Relaxed surfaces of CN3La2Th2 (R-3m)

Miller indices refer to the conventional cell with roughly a = 3.7 Å, c = 36.6 Å. A slab's termination, or an adsorbate's site, needn't be the most stable one. Unless it was free, the lattice is the bulk crystal's, which may come from another functional.

A (01-18) slab with CLa2NTh2 beyond the crystal's formula (5 C, 10 La, 13 N and 10 Th atoms), relaxed in r2SCAN:
38
Lattice="3.7445 0 0 0 14.9522 0 0 0 26.3982" pbc="T T F"
La 1.872 9.006 8.02
La 1.872 13.334 7.989
N 0 0.065 8.148
Th 1.872 1.911 8.061
Th 1.872 5.504 8.06
N 0 7.312 8.102
C 0 3.711 8.19
N 1.872 5.469 10.36
N 1.872 9.242 10.381
N 1.872 13.162 10.413
C 1.872 1.878 10.482
La 0 11.16 10.523
La 0 7.407 10.647
Th 0 14.932 10.61
Th 0 3.717 10.678
La 1.872 9.284 13.091
N 0 11.262 13.11
Th 1.872 13.011 13.1
N 0 7.424 13.199
C 0 14.9 13.199
Th 1.872 1.837 13.298
N 0 3.587 13.288
La 1.872 5.564 13.308
Th 0 11.132 15.72
La 0 7.442 15.751
Th 0 14.869 15.788
La 0 3.689 15.876
C 1.872 12.971 15.916
N 1.872 1.687 15.985
N 1.872 5.607 16.018
N 1.872 9.38 16.038
C 0 11.137 18.208
N 0 14.783 18.25
N 0 7.536 18.297
Th 1.872 9.344 18.338
Th 1.872 12.938 18.337
La 1.872 1.514 18.409
La 1.872 5.843 18.378

A (01-18) slab with C2La4Th4 beyond the crystal's formula (10 C, 20 La, 24 N and 20 Th atoms), relaxed in r2SCAN:
74
Lattice="3.7445 0 0 0 29.9045 0 0 0 26.3982" pbc="T T F"
Th 1.872 5.311 8.005
La 1.872 13.375 7.988
La 1.872 28.202 8.025
N 0 0.029 8.146
Th 1.872 1.796 8.053
C 0 3.691 8.129
La 1.872 9.314 8.134
Th 1.872 16.907 8.075
Th 1.872 20.495 8.126
La 1.872 23.965 8.134
N 0 15.093 8.157
C 0 18.712 8.233
N 0 22.287 8.227
N 1.872 5.397 10.271
N 1.872 9.298 10.43
N 1.872 13.231 10.417
N 1.872 20.444 10.422
N 1.872 28.07 10.449
C 1.872 1.834 10.461
La 0 7.44 10.5
La 0 11.218 10.464
C 1.872 16.862 10.503
N 1.872 24.179 10.487
Th 0 14.968 10.607
La 0 26.081 10.619
Th 0 29.839 10.616
Th 0 3.668 10.662
Th 0 18.692 10.723
La 0 22.362 10.774
N 0 7.433 13.01
La 1.872 9.291 12.974
La 1.872 5.576 13.143
N 0 11.282 13.116
Th 1.872 13.01 13.07
Th 1.872 27.975 13.137
N 0 3.594 13.233
C 0 14.9 13.199
N 0 26.207 13.166
C 0 29.853 13.199
Th 1.872 1.826 13.261
Th 1.872 16.791 13.328
N 0 18.518 13.282
La 1.872 24.225 13.256
La 1.872 20.51 13.424
N 0 22.368 13.388
La 0 7.439 15.625
Th 0 11.108 15.675
Th 0 26.133 15.736
La 0 3.72 15.779
Th 0 14.833 15.791
Th 0 29.866 15.783
N 1.872 1.731 15.949
N 1.872 5.622 15.911
C 1.872 12.939 15.896
La 0 18.583 15.934
La 0 22.361 15.898
C 1.872 27.967 15.937
N 1.872 9.357 15.977
N 1.872 16.57 15.981
N 1.872 20.503 15.968
N 1.872 24.404 16.128
N 0 7.514 18.171
C 0 11.089 18.165
N 0 14.708 18.241
La 1.872 5.836 18.264
Th 1.872 9.306 18.272
Th 1.872 12.894 18.323
La 1.872 20.487 18.264
C 0 26.109 18.269
Th 1.872 28.005 18.345
N 0 29.772 18.252
La 1.872 1.599 18.373
La 1.872 16.426 18.41
Th 1.872 24.49 18.393

A (01-18) slab with La4 beyond the crystal's formula (4 C, 12 La, 12 N and 8 Th atoms), relaxed in r2SCAN:
36
Lattice="3.7445 0 0 0 14.9522 0 0 0 28.9174" pbc="T T F"
La 0 10.882 8.023
La 0 7.518 8.136
N 1.872 9.194 8.062
Th 1.872 1.607 10.543
N 0 7.317 10.528
N 0 11.306 10.504
Th 1.872 13.014 10.533
La 1.872 9.306 10.632
C 0 0.044 10.65
La 1.872 5.688 10.721
N 1.872 1.672 12.814
C 1.872 13.005 13.002
Th 0 11.139 13.1
La 0 3.708 13.209
N 1.872 5.558 13.184
La 0 7.44 13.199
Th 0 14.878 13.178
N 1.872 9.418 13.29
N 0 14.757 15.628
La 1.872 1.782 15.718
N 0 3.664 15.734
La 1.872 5.514 15.709
Th 1.872 9.296 15.74
Th 1.872 13.036 15.817
C 0 11.169 15.915
N 0 7.55 16.104
La 0 3.535 18.197
C 1.872 9.178 18.267
La 0 14.868 18.286
N 1.872 1.905 18.389
Th 0 7.615 18.374
Th 0 11.16 18.385
N 1.872 12.868 18.413
La 1.872 1.704 20.781
N 0 0.028 20.855
La 1.872 13.292 20.894

A (01-18) slab (4 C, 8 La, 12 N and 8 Th atoms), relaxed in r2SCAN:
32
Lattice="3.7445 0 0 0 14.9522 0 0 0 23.7527" pbc="T T F"
Th 1.872 1.825 7.979
Th 1.872 5.593 7.982
La 1.872 9.33 8.027
La 1.872 12.979 8.004
C 0 3.687 8.123
N 0 7.222 8.086
N 0 11.203 8.113
N 0 0.147 8.153
N 1.872 5.495 10.307
C 1.872 1.829 10.44
N 1.872 9.295 10.398
N 1.872 13.131 10.429
La 0 7.45 10.546
La 0 11.15 10.548
Th 0 14.89 10.532
Th 0 3.722 10.552
Th 1.872 1.834 13.221
La 1.872 5.574 13.205
La 1.872 9.274 13.207
Th 1.872 13.002 13.201
N 0 3.593 13.324
C 0 14.896 13.313
N 0 7.429 13.355
N 0 11.229 13.446
N 1.872 1.625 15.599
N 1.872 5.521 15.639
C 1.872 13.037 15.629
La 0 3.745 15.749
La 0 7.394 15.726
N 1.872 9.502 15.666
Th 0 11.132 15.771
Th 0 14.899 15.774

A (01-18) slab with C2La4N2Th4 beyond the crystal's formula (5 C, 10 La, 11 N and 10 Th atoms), relaxed in r2SCAN:
36
Lattice="3.7445 0 0 0 14.9522 0 0 0 26.2719" pbc="T T F"
Th 0 3.472 7.979
La 0 11.386 7.985
Th 0 14.898 7.986
C 1.872 1.871 8.088
N 1.872 13.201 8.085
La 0 7.399 8.197
N 0 3.539 10.231
N 0 11.306 10.416
C 0 14.947 10.399
N 0 7.376 10.502
La 1.872 9.307 10.491
Th 1.872 13.042 10.544
Th 1.872 1.813 10.63
La 1.872 5.567 10.59
Th 0 11.144 13.04
N 1.872 1.695 13.146
N 1.872 5.549 13.136
La 0 7.412 13.066
N 1.872 9.403 13.126
C 1.872 13.025 13.136
La 0 3.685 13.206
Th 0 14.906 13.232
Th 1.872 9.285 15.642
La 1.872 5.531 15.681
Th 1.872 13.008 15.728
La 1.872 1.791 15.781
N 0 3.722 15.77
C 0 11.103 15.873
N 0 14.744 15.856
N 0 7.558 16.041
La 0 3.698 18.075
C 1.872 9.227 18.184
N 1.872 12.849 18.187
Th 0 7.626 18.293
Th 0 11.152 18.286
La 0 14.664 18.287

A (01-18) slab with La8N10Th6 beyond the crystal's formula (6 C, 20 La, 28 N and 18 Th atoms), relaxed in r2SCAN:
72
Lattice="3.7445 0 0 0 29.9045 0 0 0 26.3982" pbc="T T F"
Th 1.872 1.493 7.961
La 1.872 9.601 8.009
Th 1.872 16.622 8.037
N 0 0.104 8.088
N 0 11.14 8.133
La 1.872 13.043 8.135
N 0 15.158 8.119
Th 1.872 20.699 8.108
N 0 22.097 8.147
La 1.872 27.808 8.139
La 1.872 24.314 8.155
N 0 26.067 8.217
C 1.872 1.806 10.287
N 1.872 9.225 10.345
C 1.872 16.802 10.412
N 1.872 20.456 10.377
Th 0 3.781 10.515
N 1.872 13.097 10.541
N 1.872 24.218 10.517
La 0 7.387 10.567
Th 0 14.866 10.63
N 1.872 28.031 10.595
Th 0 29.777 10.621
N 1.872 5.334 10.688
La 0 11.144 10.67
Th 0 18.648 10.662
La 0 22.411 10.728
La 0 26.093 10.709
N 0 3.577 12.866
N 0 7.416 12.984
N 0 18.572 13.016
Th 1.872 1.82 13.137
La 1.872 5.564 13.128
La 1.872 9.266 13.135
Th 1.872 13.02 13.201
C 0 14.9 13.199
Th 1.872 16.781 13.197
C 0 29.853 13.199
La 1.872 20.535 13.263
La 1.872 24.237 13.27
Th 1.872 27.981 13.262
N 0 11.229 13.383
N 0 22.385 13.415
N 0 26.224 13.532
La 0 3.708 15.689
La 0 7.39 15.67
Th 0 11.153 15.737
La 0 18.657 15.728
N 1.872 24.467 15.71
Th 0 0.024 15.777
N 1.872 1.77 15.803
Th 0 14.935 15.768
La 0 22.414 15.832
N 1.872 5.583 15.881
N 1.872 16.704 15.857
Th 0 26.02 15.883
N 1.872 9.345 16.022
C 1.872 12.999 15.986
N 1.872 20.576 16.053
C 1.872 27.995 16.112
N 0 3.733 18.182
La 1.872 5.487 18.243
La 1.872 1.993 18.259
N 0 7.703 18.251
Th 1.872 9.102 18.29
N 0 14.643 18.279
La 1.872 16.758 18.263
N 0 18.661 18.265
N 0 29.696 18.31
Th 1.872 13.178 18.362
La 1.872 20.2 18.389
Th 1.872 28.308 18.437

A (01-18) slab with C4La2N2Th8 beyond the crystal's formula (6 C, 6 La, 8 N and 12 Th atoms), relaxed in r2SCAN:
32
Lattice="3.7445 0 0 0 14.9522 0 0 0 28.9125" pbc="T T F"
Th 0 3.813 8.093
C 1.872 5.544 8.071
Th 0 7.219 8.15
C 0 3.618 10.525
N 0 7.412 10.491
Th 1.872 1.936 10.561
La 1.872 9.13 10.605
Th 1.872 5.528 10.69
N 1.872 9.371 12.991
Th 0 3.679 13.147
C 1.872 1.767 13.186
La 0 7.432 13.184
La 0 11.206 13.177
Th 0 14.828 13.195
N 1.872 5.497 13.357
N 1.872 13.186 13.383
N 0 3.539 15.529
N 0 11.227 15.556
C 0 0.005 15.727
Th 1.872 1.896 15.718
La 1.872 5.518 15.736
La 1.872 9.293 15.728
Th 1.872 13.045 15.765
N 0 7.353 15.922
Th 0 11.196 18.222
La 0 7.594 18.307
N 1.872 9.312 18.422
C 1.872 13.106 18.387
Th 0 14.789 18.352
Th 1.872 9.505 20.762
C 0 11.18 20.841
Th 1.872 12.911 20.819

A (01-18) slab with C4La8N2Th8 beyond the crystal's formula (10 C, 20 La, 20 N and 20 Th atoms), relaxed in r2SCAN:
70
Lattice="3.7445 0 0 0 29.9045 0 0 0 26.2719" pbc="T T F"
Th 0 3.51 8.022
La 0 11.399 7.977
Th 0 14.904 7.982
Th 0 18.43 7.982
Th 0 0.05 8.065
C 1.872 1.822 8.107
N 1.872 13.215 8.08
C 1.872 16.83 8.087
La 0 7.421 8.185
La 0 22.366 8.224
La 0 26.139 8.218
N 0 18.489 10.228
N 0 3.574 10.27
C 0 0.029 10.444
N 0 11.319 10.412
C 0 14.954 10.397
N 0 7.412 10.487
La 1.872 9.327 10.475
Th 1.872 13.048 10.54
N 0 22.277 10.511
La 1.872 5.586 10.555
Th 1.872 16.763 10.634
La 1.872 20.494 10.622
La 1.872 24.23 10.556
N 0 26.197 10.58
Th 1.872 27.973 10.553
Th 1.872 1.841 10.655
La 0 7.435 13.035
Th 0 11.148 13.035
N 1.872 1.724 13.148
N 1.872 5.57 13.129
N 1.872 9.411 13.121
C 1.872 13.025 13.136
N 1.872 20.48 13.143
La 0 22.329 13.102
N 1.872 24.326 13.124
Th 0 26.093 13.081
C 1.872 27.977 13.136
La 0 3.721 13.169
Th 0 14.901 13.237
N 1.872 16.639 13.151
La 0 18.614 13.237
Th 0 29.862 13.191
Th 1.872 9.287 15.638
Th 1.872 24.209 15.617
La 1.872 1.82 15.716
La 1.872 5.556 15.65
Th 1.872 13.002 15.732
La 1.872 20.464 15.717
Th 1.872 27.982 15.718
N 0 29.757 15.692
N 0 3.773 15.761
La 1.872 16.722 15.797
N 0 18.637 15.785
C 0 26.021 15.828
C 0 11.096 15.874
N 0 14.73 15.86
N 0 7.561 16.044
N 0 22.476 16.002
La 0 3.683 18.047
La 0 18.629 18.087
La 0 29.816 18.054
C 1.872 9.22 18.185
N 1.872 12.835 18.192
Th 0 22.54 18.25
C 1.872 24.228 18.164
Th 0 26 18.207
Th 0 7.62 18.29
Th 0 11.146 18.29
La 0 14.651 18.295

A (01-18) slab with C4La4N2Th8 beyond the crystal's formula (6 C, 8 La, 8 N and 12 Th atoms), relaxed in r2SCAN:
34
Lattice="3.7445 0 0 0 14.9522 0 0 0 28.9125" pbc="T T F"
C 1.872 5.543 8.115
Th 0 7.205 8.112
Th 0 3.766 8.175
N 0 7.408 10.388
C 0 3.696 10.587
Th 1.872 1.95 10.708
Th 1.872 5.546 10.732
La 1.872 9.174 10.66
La 1.872 13.101 10.759
N 1.872 9.259 13.041
La 0 11.129 13.129
N 1.872 13.089 13.078
C 1.872 1.855 13.215
La 0 7.413 13.217
Th 0 14.926 13.172
Th 0 3.731 13.26
N 1.872 5.491 13.313
N 0 11.233 15.6
Th 1.872 1.798 15.741
La 1.872 9.312 15.696
Th 1.872 12.993 15.653
C 0 14.869 15.697
N 0 3.635 15.835
La 1.872 5.595 15.783
N 0 7.465 15.871
La 0 3.623 18.154
Th 0 11.178 18.181
Th 0 14.774 18.205
La 0 7.55 18.252
C 1.872 13.028 18.326
N 1.872 9.316 18.524
Th 1.872 12.959 20.738
Th 1.872 9.519 20.801
C 0 11.181 20.797

A (01-18) slab with La4N4Th2 beyond the crystal's formula (3 C, 10 La, 13 N and 8 Th atoms), relaxed in r2SCAN:
34
Lattice="3.7445 0 0 0 14.9522 0 0 0 26.2719" pbc="T T F"
Th 0 14.65 7.93
La 0 7.674 7.964
N 1.872 13.243 8.04
N 1.872 9.208 8.073
La 0 11.103 8.113
N 0 7.296 10.297
C 0 14.931 10.254
Th 1.872 1.933 10.527
La 1.872 5.496 10.586
La 1.872 9.271 10.601
N 0 11.215 10.58
Th 1.872 12.97 10.557
N 0 3.505 10.729
N 1.872 1.706 12.867
N 1.872 5.549 13.136
La 0 7.417 13.079
C 1.872 13.025 13.136
Th 0 14.911 13.116
La 0 3.681 13.192
Th 0 11.139 13.156
N 1.872 9.392 13.405
N 0 7.593 15.543
La 1.872 1.827 15.671
La 1.872 5.601 15.686
Th 1.872 9.164 15.745
Th 1.872 13.08 15.715
N 0 14.835 15.692
N 0 3.802 15.975
C 0 11.119 16.018
N 1.872 1.89 18.199
N 1.872 12.807 18.232
La 0 14.947 18.159
La 0 3.424 18.308
Th 0 11.4 18.342

A (01-18) slab with La4N2 beyond the crystal's formula (4 C, 12 La, 14 N and 8 Th atoms), relaxed in r2SCAN:
38
Lattice="3.7445 0 0 0 14.9522 0 0 0 28.9174" pbc="T T F"
La 0 7.655 7.998
N 1.872 9.257 8.051
La 0 11.041 8.094
N 0 7.32 10.358
La 1.872 5.473 10.545
N 0 11.31 10.494
Th 1.872 1.847 10.584
La 1.872 9.288 10.583
Th 1.872 13.128 10.572
C 0 14.924 10.734
N 0 3.445 10.762
N 1.872 1.763 12.941
N 1.872 5.572 12.948
La 0 7.406 13.027
C 1.872 13.01 13.05
Th 0 11.135 13.109
La 0 3.686 13.176
N 1.872 9.406 13.242
Th 0 14.945 13.19
La 1.872 5.536 15.741
Th 1.872 9.23 15.728
N 0 14.768 15.676
Th 1.872 13.039 15.808
La 1.872 1.816 15.89
C 0 11.164 15.868
N 0 3.65 15.969
N 0 7.459 15.976
N 1.872 5.777 18.155
C 1.872 9.25 18.184
Th 0 7.375 18.333
Th 0 11.046 18.346
La 0 14.887 18.334
La 0 3.749 18.372
N 1.872 12.865 18.423
N 1.872 1.902 18.56
La 1.872 13.134 20.823
La 1.872 1.568 20.919
N 0 14.918 20.866
